Relaxed crystal structures

TlSrAsO4 (P212121), relaxed in r2SCAN:
{"group": "P2_12_12_1", "cell": {"a": 5.849, "b": 7.596, "c": 9.972}, "sites": [["Tl", "4a", 0.0176, 0.0819, 0.4189], ["Sr", "4a", 0.0223, 0.2503, 0.7922], ["As", "4a", 0.017, 0.5322, 0.419], ["O", "4a", -0.0064, 0.4486, 0.5766], ["O", "4a", 0.0811, 0.7483, 0.438], ["O", "4a", 0.2322, 0.9962, 0.1639], ["O", "4a", 0.242, 0.448, 0.333]]}
